Relaxed point defects in BaSnO3 (Pm-3m)

Each is one defect in a periodic cell, named by the atoms that it adds and removes. Nearby atoms may have rearranged, and its site needn't be the most stable one. Unless it was free, the lattice is the bulk crystal's, which may come from another functional.

O in place of one Sn atom (Ba12O37Sn11, charge -2), loosely relaxed in r2SCAN+rVV10:
60
Lattice="4.1181 8.2362 4.1181 4.1181 4.1181 -8.2362 -4.1181 8.2362 -4.1181" pbc="T T T"
Ba 1.878 14.246 -10.459
O -0.031 12.362 -10.062
Sn 0.034 8.232 -8.251
O 4.056 6.327 -8.196
O 2.043 8.352 -8.198
O 2.088 12.33 -8.194
Sn 4.113 12.36 -8.23
Sn 4.074 16.403 -8.234
O -0.062 10.271 -8.091
Sn -0.027 12.337 -8.122
O 4.134 14.399 -8.1
O 2.052 16.521 -8.12
Ba 2.199 6.106 -6.248
O 0.023 8.133 -6.214
O 4.166 8.35 -6.152
Ba 2.039 10.272 -6.187
Ba 2.064 14.4 -6.173
O 4.185 16.639 -6.21
O 4.096 12.248 -6.14
O 0.107 12.412 -6.131
Ba -2.203 10.157 -6.033
O 6.241 12.155 -4.388
O 2.108 16.403 -4.256
O 2.076 8.218 -4.158
O 0.089 10.317 -4.173
O 4.271 14.369 -4.24
Sn -0.023 4.157 -4.122
O 0.049 6.172 -4.068
O 4.14 6.211 -4.066
O -1.912 8.227 -4.103
Sn 0.048 8.228 -4.136
Sn 4.133 8.249 -4.116
Sn -0.017 12.347 -4.096
Sn 4.06 12.332 -4.097
O -0.026 14.387 -4.133
O 2.022 4.109 -3.962
O 4.052 10.3 -4
O 2.045 12.428 -4.01
O 7.527 11.558 -3.804
O -0.128 4.126 -2.095
Ba 2.035 6.172 -2.072
Ba -2.143 6.335 -2.148
O 4.052 8.21 -2.062
O 4.262 12.444 -2.079
O 0.068 8.314 -2.039
Ba 2.02 10.303 -2.043
O -0.114 12.28 -2.039
Ba 1.99 14.597 -2.008
Ba 6.18 10.322 -1.928
O -0.137 14.459 -0.33
O 2.061 4.13 -0.085
O 0.013 6.192 -0.072
Sn 4.112 8.234 -0.059
O 4.061 10.35 -0.131
O 1.998 12.472 -0.13
Sn -0.029 4.167 -0.03
O 2.028 8.24 -0.004
Ba 2.059 6.166 1.94
O 4.182 8.296 1.877
Ba 2.243 10.194 2.128

O in place of one Sn atom (Ba12O37Sn11, charge -4), loosely relaxed in r2SCAN+rVV10:
60
Lattice="4.1181 8.2362 4.1181 4.1181 4.1181 -8.2362 -4.1181 8.2362 -4.1181" pbc="T T T"
O -0.011 12.376 -10.1
O 4.006 10.302 -8.271
O 2.046 8.159 -8.167
O 0.12 10.262 -8.181
Sn 0.003 12.334 -8.16
O 2.101 12.45 -8.208
O 2.064 16.327 -8.171
Ba 2.21 6.137 -6.196
O 0.023 8.213 -6.194
Ba 2.06 10.273 -6.199
O 4.077 12.301 -6.166
O 0.095 12.361 -6.159
Ba 2.072 14.421 -6.182
O 4.218 16.381 -6.158
O 4.175 8.331 -6.15
Ba -2.199 10.135 -6.051
O -0.038 10.298 -4.18
O 0.12 14.376 -4.169
O 2.096 16.588 -4.241
Sn 0.027 4.119 -4.129
O 0.172 6.162 -4.12
O -1.897 8.171 -4.091
Sn 0.058 8.224 -4.131
O 2.093 8.347 -4.145
Sn 4.162 8.262 -4.12
O 4.202 10.324 -4.059
O 6.809 11.81 -4.138
O 2.01 12.2 -4.076
Sn -0.026 12.333 -4.113
Sn 3.987 12.386 -4.089
O 5.885 12.951 -4.132
O 3.82 14.428 -4.094
Sn 4.126 16.446 -4.118
O 2.059 4.013 -3.962
O 4.034 6.214 -4.043
Ba -2.21 6.299 -2.21
Ba -2.211 10.129 -2.216
O -0.075 4.178 -2.088
Ba 2.053 6.167 -2.063
O 4.064 8.225 -2.077
Ba 6.353 10.38 -2.111
O -0.062 12.221 -2.088
O 0.093 8.257 -2.044
Ba 2.07 10.291 -2.044
O 4.179 12.366 -2.049
Ba 1.925 14.559 -1.907
O 2.074 4.257 -0.092
Sn 4.16 8.242 -0.069
O 4.069 10.31 -0.09
O 2.112 12.342 -0.09
O 0.083 2.223 0.011
Sn -0.004 4.174 -0.015
O 2.056 8.129 -0.019
Sn 0.014 8.217 0.008
O 0.133 10.248 0.047
Sn 0.026 12.246 -0.004
O 0.052 14.179 -0.018
O 4.178 8.247 1.872
Ba 2.232 6.234 2.128
Ba 2.247 10.256 2.075

O in place of one Sn atom (Ba12O37Sn11, charge -1, atomic moments summing to 0.9 μB), loosely relaxed in r2SCAN+rVV10:
60
Lattice="4.1181 8.2362 4.1181 4.1181 4.1181 -8.2362 -4.1181 8.2362 -4.1181" pbc="T T T"
Ba 1.873 14.234 -10.469
O -0.02 12.297 -10.107
Sn 4.078 8.27 -8.256
O 3.953 18.752 -8.302
O 4.029 6.31 -8.192
O 2.027 8.349 -8.249
O 2.076 12.309 -8.155
Sn 4.11 12.325 -8.235
Sn 4.087 16.327 -8.231
O 2.077 16.539 -8.188
O -0.077 10.265 -8.107
Sn -0.033 12.323 -8.144
O 4.114 14.35 -8.128
Ba 2.173 6.122 -6.222
O 0.051 8.135 -6.211
O 4.127 8.353 -6.15
Ba 2.016 10.262 -6.188
Ba 2.031 14.394 -6.181
O 4.145 16.6 -6.226
O 4.18 12.261 -6.121
O 0.028 12.396 -6.144
Ba -2.202 10.157 -6.043
O 4.257 14.363 -4.225
O 2.094 16.392 -4.222
O 0.037 6.159 -4.085
O 4.154 6.198 -4.102
O -1.926 8.213 -4.13
Sn 0.038 8.22 -4.136
O 2.076 8.237 -4.118
Sn 4.136 8.25 -4.129
O 0.062 10.319 -4.134
O 7.784 11.892 -4.061
O 6.403 12.126 -4.14
Sn -0.049 12.348 -4.101
O 1.996 12.416 -4.067
Sn 3.979 12.353 -4.1
O -0.043 14.387 -4.146
Sn 4.134 16.464 -4.133
O 2.026 4.122 -4.037
O 4.107 10.33 -4.02
O -0.076 4.11 -2.094
Ba 2.03 6.156 -2.078
Ba -2.122 6.296 -2.128
O 4.104 8.208 -2.085
Ba 2.02 10.276 -2.056
O 4.211 12.439 -2.1
O 0.026 8.281 -2.042
Ba 6.205 10.325 -1.971
O -0.056 12.379 -2.011
Ba 1.972 14.583 -1.99
Sn 4.107 8.228 -0.074
O 4.078 10.336 -0.135
O 1.993 12.449 -0.077
O 2.043 4.119 -0.02
O 0.018 6.175 -0.047
O 2.029 8.239 -0.048
Sn 4.101 12.377 -0.009
O 4.122 8.268 1.874
Ba 2.067 6.174 1.981
Ba 2.218 10.204 2.128

O in place of one Sn atom (Ba12O37Sn11, charge -3, atomic moments summing to 0.9 μB), loosely relaxed in r2SCAN+rVV10:
60
Lattice="4.1181 8.2362 4.1181 4.1181 4.1181 -8.2362 -4.1181 8.2362 -4.1181" pbc="T T T"
O -0.021 12.35 -10.107
Sn 0.012 8.278 -8.276
O 2.037 8.341 -8.278
O 4.092 6.337 -8.181
Sn 4.104 8.294 -8.241
O 2.06 12.329 -8.2
Sn 4.098 12.341 -8.233
Sn -0.032 12.35 -8.157
Sn 4.103 16.336 -8.227
O 2.073 16.597 -8.208
O -0.061 10.298 -8.072
O 4.077 14.364 -8.078
O 3.762 19.387 -7.952
Ba 2.178 6.053 -6.31
O 0.083 8.141 -6.223
O 4.121 8.396 -6.154
Ba 2.033 10.284 -6.185
O 4.056 12.234 -6.191
O 0.025 12.457 -6.154
Ba 2.036 14.426 -6.174
O 4.101 16.689 -6.22
Ba -2.213 10.157 -6.035
Ba 6.329 14.279 -6.024
O 4.073 14.464 -4.267
O 0.069 10.325 -4.209
O 2.077 16.489 -4.203
Sn -0.039 4.142 -4.104
O 4.159 6.229 -4.121
O -1.91 8.239 -4.147
Sn 0.044 8.231 -4.144
O 2.064 8.211 -4.101
Sn 4.126 8.266 -4.125
Sn -0.026 12.359 -4.098
O 2.03 12.403 -4.11
Sn 4.041 12.37 -4.116
O 5.986 12.397 -4.119
O 0.002 14.396 -4.102
O 2.016 4.145 -4.047
O 0.015 6.171 -4.034
O 4.01 10.295 -4.004
Ba -2.137 6.324 -2.156
Ba -2.235 10.144 -2.235
O -0.03 4.096 -2.073
Ba 2.042 6.172 -2.069
O 4.096 8.189 -2.063
Ba 2.116 14.568 -2.105
O 0.019 8.336 -2.041
Ba 2.042 10.3 -2.045
Ba 6.144 10.423 -2.012
O -0.034 12.207 -2.047
O 4.051 12.468 -2.036
O 0.287 14.251 -0.348
O 0.005 6.19 -0.102
O 4.089 10.329 -0.101
O 2.066 4.17 -0.011
O 2.024 8.24 -0.035
Sn 4.113 8.246 -0.044
O 2.026 12.306 -0.005
O 4.125 8.261 1.906
Ba 2.124 6.315 2.117

O in place of one Sn atom (Ba12O37Sn11, charge +1, atomic moments summing to 2.6 μB), loosely relaxed in r2SCAN+rVV10:
60
Lattice="4.1181 8.2362 4.1181 4.1181 4.1181 -8.2362 -4.1181 8.2362 -4.1181" pbc="T T T"
Ba 1.944 14.315 -10.394
Ba 2.01 10.374 -10.332
O 0.002 12.342 -10.133
O 3.952 18.786 -8.282
O 4.029 6.277 -8.227
O 2.05 8.28 -8.24
O -0.007 10.27 -8.161
O 4.118 10.306 -8.231
O 4.129 14.363 -8.214
Sn 4.103 16.337 -8.24
O 2.092 16.526 -8.238
Sn 0.016 12.346 -8.148
O 2.09 12.337 -8.149
Ba 2.144 6.116 -6.194
O -0.001 8.214 -6.177
O 4.114 8.244 -6.179
Ba 2.039 10.276 -6.175
Ba 2.054 14.417 -6.181
O 4.143 16.553 -6.222
Ba -2.122 10.212 -6.118
O 4.219 12.341 -6.129
O -0.005 12.361 -6.138
O -1.949 8.247 -4.151
O 2.098 16.433 -4.182
Sn -0.006 4.147 -4.133
O 2.061 4.098 -4.092
O 0.057 6.171 -4.139
O 4.148 6.202 -4.064
Sn 0.066 8.234 -4.104
Sn 4.153 8.249 -4.129
O 2.094 8.252 -4.107
O 0.042 10.315 -4.084
O 4.14 10.326 -4.113
O 7.789 11.908 -4.076
O 6.426 12.16 -4.133
Sn -0.03 12.358 -4.093
O 2.009 12.398 -4.103
Sn 3.992 12.351 -4.114
O -0.01 14.417 -4.137
O 4.245 14.373 -4.15
Sn 4.135 16.461 -4.129
O -0.015 4.135 -2.084
Ba 2.064 6.173 -2.076
O 4.146 8.272 -2.084
Ba 2.047 10.293 -2.055
O 4.195 12.375 -2.103
O -0.021 8.226 -2.05
Ba 6.201 10.31 -1.995
O -0.006 12.439 -2.014
Ba 2.003 14.534 -2.01
O 2.045 8.238 -0.069
Sn 4.115 8.254 -0.072
O 4.093 10.344 -0.058
O 2.054 4.116 0.004
Sn -0.004 4.175 -0.025
Sn 0.008 8.223 0.004
O 2.012 12.469 -0.031
O 4.144 8.282 1.906
Ba 2.068 6.186 1.996
Ba 2.159 10.24 2.094

Ba in place of one O atom (Ba13O35Sn12, charge +2), loosely relaxed in r2SCAN+rVV10:
60
Lattice="4.1181 8.2362 4.1181 4.1181 4.1181 -8.2362 -4.1181 8.2362 -4.1181" pbc="T T T"
O 0.039 12.343 -10.342
Ba 2.072 10.082 -10.078
Ba 2.121 14.593 -10.094
O 2.085 12.293 -8.289
Sn 0.039 12.377 -8.277
O 2.057 8.149 -8.185
Sn 4.129 8.165 -8.22
O -0.006 10.285 -8.238
O 4.126 14.423 -8.214
O 2.159 16.574 -8.211
Ba -2.072 10.488 -6.399
Ba 2.085 10.316 -6.267
Ba 2.06 6.161 -6.185
O 4.191 8.228 -6.161
O -0.015 12.339 -6.212
O 4.055 12.318 -6.203
Ba 2.06 14.403 -6.175
Ba 6.113 14.44 -6.223
O -0.034 8.227 -6.131
O 4.131 16.466 -6.143
O 2.059 4.194 -4.171
Sn -0.014 4.168 -4.134
O -0.108 6.227 -4.113
O 4.29 6.186 -4.107
O 2.375 8.01 -4.106
Ba -2.055 8.239 -4.122
Sn 0.54 8.255 -4.098
Sn 4.299 8.257 -4.087
O -0.089 10.25 -4.127
O 4.089 10.279 -4.118
Sn -0.056 12.305 -4.143
O 1.956 12.257 -4.143
Sn 3.932 12.309 -4.148
Sn 7.703 12.303 -4.141
O 5.862 12.484 -4.128
O -0.021 14.382 -4.138
O 3.976 14.379 -4.125
Sn 4.081 16.429 -4.079
O 2.033 16.501 -4.066
Ba 2 14.22 -2.254
O 0.002 4.108 -2.06
O -0.055 8.25 -2.077
O -0.001 12.346 -2.057
O 4.042 12.342 -2.074
Ba 2.123 6.124 -2.008
O 4.177 8.25 -2.032
Ba 2.11 10.317 -1.96
Ba 6.145 10.253 -1.97
O 0.082 1.99 -0.006
O 2.046 4.078 -0.011
O 0.015 6.135 -0.001
Sn 0.004 8.222 -0.014
O 2.057 8.228 0.002
Sn 4.111 8.227 0.014
O 4.111 10.315 0.001
Sn 0.056 12.383 0.027
O 2.071 12.353 0.014
O 0.115 14.439 0.01
Ba 2.002 6.133 1.96
O 4.174 8.201 2.076

Ba in place of one O atom (Ba13O35Sn12, charge +4), loosely relaxed in r2SCAN+rVV10:
60
Lattice="4.1181 8.2362 4.1181 4.1181 4.1181 -8.2362 -4.1181 8.2362 -4.1181" pbc="T T T"
O 0.141 12.289 -10.407
Ba 2.094 14.481 -10.196
Ba 2.054 10.004 -9.8
Sn 0.005 12.359 -8.268
O 2.068 12.381 -8.274
Sn 4.152 8.14 -8.199
O 0.032 10.248 -8.153
O 4.109 10.259 -8.21
O 2.163 16.357 -8.224
O 3.919 18.634 -8.249
O 2.04 8.057 -8.097
Ba 2.142 10.348 -6.251
Ba -2.095 10.379 -6.293
O 4.188 8.199 -6.17
O -0.008 12.318 -6.212
O 4.093 12.348 -6.217
Ba 2.043 14.4 -6.246
Ba 6.072 14.471 -6.238
O 4.148 16.481 -6.151
Ba 2.051 6.211 -6.094
O -0.173 8.145 -6.028
O 2.065 4.07 -4.186
O 1.986 12.104 -4.172
Sn -0.063 12.262 -4.175
Sn 4.006 12.297 -4.164
O 0.011 14.374 -4.193
O 3.862 14.395 -4.202
Sn 0.002 4.176 -4.111
O 4.052 6.187 -4.134
O 0.215 6.289 -4.062
Ba -2.049 7.419 -4.094
Sn 4.304 8.261 -4.104
Sn 0.52 8.365 -4.087
O 2.371 8.624 -4.13
O -0.272 10.192 -4.134
O 4.446 10.329 -4.137
Sn 7.711 12.437 -4.137
O 5.889 12.84 -4.078
O 2.011 16.542 -4.081
Sn 4.046 16.407 -4.048
Ba 1.959 14.145 -2.516
O -0.136 8.196 -2.157
O 0.016 12.335 -2.088
O 4.028 12.361 -2.055
O -0.041 4.1 -2.036
Ba 2.124 6.125 -2.004
O 4.166 8.271 -2.05
Ba 6.16 10.249 -1.973
Ba 2.154 10.34 -1.961
O 0.237 1.946 0.007
O 2.05 4.14 -0.034
Sn 0.017 8.242 -0.03
O 2.061 8.174 -0.025
Sn 4.096 8.237 0.005
O 0.152 10.321 -0.044
O 3.988 10.333 0.048
Sn 0.039 12.408 0
O 2.063 12.82 0.023
Ba 2.041 6.122 1.949
O 4.226 8.172 2.152

Ba in place of one O atom (Ba13O35Sn12, charge +3, atomic moments summing to 0.9 μB), loosely relaxed in r2SCAN+rVV10:
60
Lattice="4.1181 8.2362 4.1181 4.1181 4.1181 -8.2362 -4.1181 8.2362 -4.1181" pbc="T T T"
O 0.123 12.286 -10.392
Ba 2.094 14.477 -10.195
Ba 2.055 10.003 -9.803
Sn 0.004 12.36 -8.267
O 2.069 12.391 -8.269
O 3.913 18.614 -8.256
Sn 4.151 8.138 -8.195
O 0.037 10.249 -8.153
O 4.101 10.255 -8.208
O 2.156 16.335 -8.217
O 2.042 8.05 -8.1
Ba 2.133 10.349 -6.259
Ba -2.095 10.375 -6.295
O 4.189 8.204 -6.163
O -0.009 12.324 -6.212
O 4.095 12.338 -6.215
Ba 2.04 14.398 -6.244
Ba 6.079 14.474 -6.237
Ba 2.046 6.207 -6.092
O 4.151 16.48 -6.149
O -0.155 8.14 -6.049
O 2.065 4.057 -4.184
O 1.988 12.096 -4.171
Sn -0.064 12.261 -4.175
Sn 4.01 12.294 -4.163
O 0.016 14.371 -4.194
O 3.849 14.383 -4.21
Sn 0.002 4.176 -4.112
O 4.037 6.195 -4.132
O 0.224 6.272 -4.056
Ba -2.042 7.476 -4.102
Sn 4.299 8.263 -4.103
Sn 0.522 8.364 -4.087
O 2.371 8.66 -4.132
O -0.277 10.201 -4.139
O 4.468 10.329 -4.133
Sn 7.712 12.433 -4.137
O 5.891 12.856 -4.087
O 2.009 16.544 -4.092
Sn 4.046 16.401 -4.05
Ba 1.959 14.146 -2.509
O -0.123 8.206 -2.133
O 4.157 8.268 -2.051
O 0.016 12.326 -2.092
O 4.03 12.358 -2.065
O -0.045 4.088 -2.031
Ba 2.116 6.121 -2.003
Ba 6.17 10.246 -1.971
Ba 2.148 10.343 -1.957
O 0.243 1.951 0.013
O 2.049 4.153 -0.033
Sn 0.018 8.24 -0.026
O 2.062 8.167 -0.02
Sn 4.096 8.236 0.003
O 0.158 10.323 -0.034
O 3.984 10.331 0.041
Sn 0.036 12.408 0.001
O 2.066 12.83 0.019
Ba 2.045 6.12 1.949
O 4.222 8.178 2.132

Ba in place of one Sn atom (Ba13O36Sn11, charge -2), loosely relaxed in r2SCAN+rVV10:
60
Lattice="4.1181 8.2362 4.1181 4.1181 4.1181 -8.2362 -4.1181 8.2362 -4.1181" pbc="T T T"
Ba 2.029 14.378 -10.324
O -0.016 12.36 -10.009
O 2.042 8.314 -8.261
Ba 4.115 4.12 -8.232
Sn 0.002 8.237 -8.238
O -0.016 10.278 -8.156
O 4.113 10.341 -8.237
O 2.076 12.357 -8.191
Sn 4.116 12.354 -8.236
O 4.117 14.366 -8.231
O 2.049 16.389 -8.241
Sn -0.007 12.352 -8.097
Ba 2.068 6.148 -6.2
O 0.086 8.202 -6.201
O 4.122 8.323 -6.167
Ba -2.085 10.265 -6.168
Ba 2.05 10.295 -6.18
O 4.066 12.35 -6.196
Ba 2.062 14.415 -6.168
O 4.142 16.399 -6.16
O 0.001 12.335 -6.123
O 0.029 14.393 -4.189
O 2.082 16.504 -4.206
Sn -0.001 4.119 -4.116
O 0.073 6.16 -4.137
O -1.776 8.248 -4.133
Sn 0.136 8.234 -4.125
O 2.111 8.21 -4.119
Sn 4.145 8.236 -4.146
O 0.076 10.318 -4.149
O 4.038 10.273 -4.089
O 5.89 12.342 -4.113
Sn -0.029 12.355 -4.09
O 2.004 12.38 -4.113
Sn 3.978 12.358 -4.112
O 4.044 14.432 -4.104
O 2.036 4.089 -4.028
O 4.093 6.2 -4.043
O -0.028 4.202 -2.078
Ba -2.09 6.194 -2.09
Ba 2.055 6.177 -2.068
O 4.118 8.258 -2.112
Ba 2.066 10.296 -2.056
Ba 6.201 10.326 -2.066
O -0.008 12.257 -2.07
O 0.046 8.24 -2.041
O 4.038 12.388 -2.037
Ba 2.05 14.447 -2.035
Sn 4.125 8.24 -0.136
O 4.139 10.314 -0.082
O 0.015 2.341 0.001
O 2.069 4.214 0.006
Sn -0.009 4.251 -0.009
O 2.04 8.234 -0.047
Sn 0.009 12.219 0.008
O 2.078 12.267 0.022
O 0.004 14.13 -0.019
O 4.132 8.235 1.776
Ba 2.087 6.213 2.086
Ba 2.089 10.28 2.089

Ba in place of one Sn atom (Ba13O36Sn11, charge -1, atomic moments summing to 0.9 μB), loosely relaxed in r2SCAN+rVV10:
60
Lattice="4.1181 8.2362 4.1181 4.1181 4.1181 -8.2362 -4.1181 8.2362 -4.1181" pbc="T T T"
O 0.043 12.342 -10.031
Ba 4.116 4.118 -8.235
O 4.124 6.456 -8.227
Sn -0.003 8.237 -8.234
O 2.037 8.314 -8.247
O -0.031 10.283 -8.16
O 2.072 12.354 -8.188
O 4.117 14.364 -8.226
O 2.049 16.393 -8.236
Sn -0.014 12.353 -8.102
Ba 2.066 6.17 -6.202
O 0.054 8.211 -6.191
O 4.124 8.325 -6.167
Ba -2.084 10.289 -6.168
Ba 2.047 10.292 -6.18
O 4.063 12.35 -6.19
Ba 2.061 14.417 -6.167
O 4.131 16.404 -6.156
O -0.002 12.342 -6.124
O 5.913 12.35 -4.169
O 0.024 14.402 -4.171
O 2.073 16.493 -4.177
Sn 0.002 4.119 -4.121
O 2.045 4.099 -4.058
O 0.066 6.165 -4.147
O 4.095 6.19 -4.063
O -1.797 8.24 -4.073
Sn 0.132 8.235 -4.132
O 2.111 8.214 -4.128
Sn 4.146 8.237 -4.147
O 0.063 10.309 -4.148
O 4.052 10.282 -4.09
Sn -0.029 12.355 -4.09
O 2.006 12.377 -4.107
Sn 3.984 12.357 -4.104
O 4.052 14.426 -4.092
O -0.015 4.192 -2.082
Ba -2.085 6.173 -2.086
Ba 2.056 6.174 -2.069
O 4.121 8.25 -2.112
Ba -2.083 10.281 -2.083
Ba 2.069 10.299 -2.057
Ba 6.202 10.302 -2.069
O -0.009 12.26 -2.07
O 0.053 8.241 -2.046
O 4.065 12.38 -2.046
Ba 2.05 14.421 -2.034
Sn 4.131 8.239 -0.133
O 4.151 10.309 -0.077
O 2.069 4.205 0
Sn -0.009 4.253 -0.009
O -0.004 6.228 -0.007
Sn -0.001 8.237 0
O 2.044 8.238 -0.049
Sn 0.009 12.22 0.008
O 2.081 12.273 0.01
O 0.002 14.136 -0.017
O 4.075 8.252 1.796
Ba 2.083 6.192 2.082
Ba 2.084 10.3 2.085

Sn in place of one O atom (Ba12O35Sn13, charge +2), loosely relaxed in r2SCAN+rVV10:
60
Lattice="4.1181 8.2362 4.1181 4.1181 4.1181 -8.2362 -4.1181 8.2362 -4.1181" pbc="T T T"
O 0.389 12.4 -10.29
Ba 2.126 10.105 -10.157
Ba 2.192 14.74 -9.947
O 0.08 10.279 -8.267
Sn 0.093 12.373 -8.252
O 2.095 8.089 -8.245
O 4.075 10.239 -8.239
O 2.073 16.469 -8.166
O 3.954 18.394 -8.2
O 2.121 12.403 -8.082
Ba -2.009 10.409 -6.377
Ba 2.1 6.178 -6.167
O -0.005 8.245 -6.151
O 4.123 8.224 -6.172
Ba 2.073 10.295 -6.2
O -0.046 12.332 -6.213
O 4.246 12.334 -6.187
Ba 2.069 14.413 -6.148
O 4.124 16.45 -6.138
Sn 7.751 12.046 -4.492
O 2.125 4.088 -4.268
O 2.031 12.303 -4.183
O 0.06 14.396 -4.178
O 0.024 6.197 -4.126
O 4.117 6.198 -4.117
Sn 0.164 8.246 -4.103
O 2.122 8.294 -4.072
Sn 4.14 8.267 -4.113
O -0.061 10.313 -4.119
O 4.174 10.305 -4.146
Sn -0.001 12.348 -4.144
Sn 4.03 12.345 -4.135
O 4.016 14.407 -4.105
Sn 4.108 16.441 -4.092
O 2.04 16.525 -4.043
O 6.008 12.503 -3.918
Sn -2.431 8.661 -3.667
O 0.076 4.076 -2.086
Ba 2.09 6.139 -2.094
O 4.181 8.26 -2.098
Ba 2.063 10.318 -2.055
O 4.006 12.365 -2.071
Ba 2.053 14.361 -2.126
O -0.102 8.228 -2.047
Ba 6.165 10.247 -2.023
O 0.061 12.38 -2.049
O 2.032 8.179 -0.216
Sn 4.091 8.226 -0.112
O 0.329 2.031 0.045
Sn 0.05 4.06 -0.012
O 2.09 4.202 0.015
Sn 0.018 8.213 -0.01
O 0.078 10.3 0.036
O 4.097 10.31 -0.039
Sn 0.049 12.326 0.046
Sn 4.137 12.368 -0.042
O 2.08 12.424 0.063
O 3.759 8.207 1.83
Ba 1.946 6.07 1.886
Ba 2.022 10.333 1.992

Sn in place of one O atom (Ba12O35Sn13, charge +4), loosely relaxed in r2SCAN+rVV10:
60
Lattice="4.1181 8.2362 4.1181 4.1181 4.1181 -8.2362 -4.1181 8.2362 -4.1181" pbc="T T T"
O 0.375 12.415 -10.447
Ba 2.096 10.066 -10.192
Ba 2.085 14.835 -9.851
O 2.107 8.032 -8.278
O 0.098 10.277 -8.302
O 4.058 10.281 -8.286
Sn 0.051 12.359 -8.256
Sn 4.09 12.355 -8.257
O 2.066 12.455 -8.184
O 2.114 16.577 -8.163
Ba -2.043 10.364 -6.424
Ba 2.107 10.318 -6.258
Ba 2.1 6.142 -6.209
O 0.068 8.248 -6.202
O 4.075 8.221 -6.172
O -0.074 12.282 -6.186
O 4.146 12.351 -6.195
O 4.121 16.435 -6.177
Ba 2.047 14.405 -6.129
O 2.123 4.071 -4.295
Sn 7.862 12.225 -4.275
Sn 0.333 8.118 -4.237
O 4.225 10.321 -4.159
O 1.96 12.162 -4.17
O 0.116 6.151 -4.142
O 4.072 6.207 -4.116
Sn 4.163 8.3 -4.079
O -0.426 10.144 -4.06
Sn -0.053 12.325 -4.121
Sn 3.998 12.335 -4.133
O 0.028 14.389 -4.146
O 3.973 14.386 -4.111
Sn 4.116 16.425 -4.144
O 2.053 16.512 -4.067
O 2.184 8.444 -3.968
O 6.009 12.522 -3.999
Sn -2.086 8.784 -3.557
O -0.402 8.267 -2.216
O 0.097 4.064 -2.079
O 4.197 8.242 -2.061
O 4.014 12.339 -2.072
Ba 2.041 14.361 -2.13
Ba 2.122 6.11 -2.042
Ba 6.144 10.239 -2.027
Ba 2.078 10.34 -2.003
O 0.033 12.38 -2.043
O 2.004 8.175 -0.17
O 0.366 1.891 0.017
Sn 0.031 4.07 -0.016
Sn 4.096 8.208 -0.047
O 0.057 10.309 -0.018
O 4.07 10.271 -0.011
Sn 4.144 12.325 -0.04
Sn 0.075 12.387 0.029
O 0.052 14.429 0.027
O 2.045 4.163 0.086
O 2.098 12.416 0.054
Ba 1.965 6.171 1.947
O 3.999 8.197 2.005
Ba 1.998 10.287 1.975

Sn in place of one O atom (Ba12O35Sn13, charge +6), loosely relaxed in r2SCAN+rVV10:
60
Lattice="4.1181 8.2362 4.1181 4.1181 4.1181 -8.2362 -4.1181 8.2362 -4.1181" pbc="T T T"
O 0.051 12.696 -10.342
Ba 2.023 15.021 -10.154
Ba 2.183 9.597 -10.143
O 2.049 12.351 -8.627
O 0.088 10.321 -8.4
O 2.07 8.037 -8.202
O 4.096 10.256 -8.2
Sn -0.028 12.39 -8.208
O 2.185 16.748 -8.224
Ba -2.053 10.333 -6.297
Ba 2.103 10.293 -6.256
Ba 2.053 6.162 -6.24
O 4.077 8.26 -6.166
O 0.011 8.35 -6.209
Ba 6.097 10.382 -6.238
O 0.057 12.221 -6.171
O 4.008 12.428 -6.237
Ba 2.077 14.485 -6.203
O 4.136 16.387 -6.229
Sn 0.183 8.061 -4.26
Sn 8.026 12.52 -4.297
O 0.053 14.513 -4.28
O 2.089 4.172 -4.201
O -0.07 6.119 -4.229
O 4.126 10.334 -4.236
O 6.108 12.294 -4.155
Sn 0.017 12.565 -4.154
Sn 4.128 8.324 -4.089
O 2.071 8.425 -4.067
O 1.956 12.152 -4.1
Sn 4.033 12.346 -4.146
O 4.043 14.386 -4.11
O 2.074 16.517 -4.149
Sn 4.09 16.456 -4.127
O 4.19 6.245 -4.032
O -1.398 9.258 -3.94
O -3.073 6.911 -3.818
Sn -2.14 8.143 -2.448
O 0.135 4.068 -2.086
Ba 2.091 6.173 -2.081
O -0.132 7.917 -2.132
O 4.156 8.369 -2.09
Ba 6.194 10.317 -2.058
O 4.103 12.301 -2.1
O 0.007 12.55 -2.056
Ba 2.087 14.407 -2.13
Ba 2.129 10.311 -2.045
O -0.058 10.236 -0.19
O 0.109 2.087 -0.083
O 2.05 8.229 -0.073
Sn 4.138 8.284 -0.06
Sn 4.165 12.316 -0.066
Sn 0.053 4.091 0.001
O 2.137 4.15 -0.004
Sn 0.032 8.198 -0.023
O 4.111 10.301 0.011
Sn 0.064 12.239 -0.017
O 2.064 12.287 -0.014
O 4.117 8.133 1.997
Ba 2 10.223 1.981
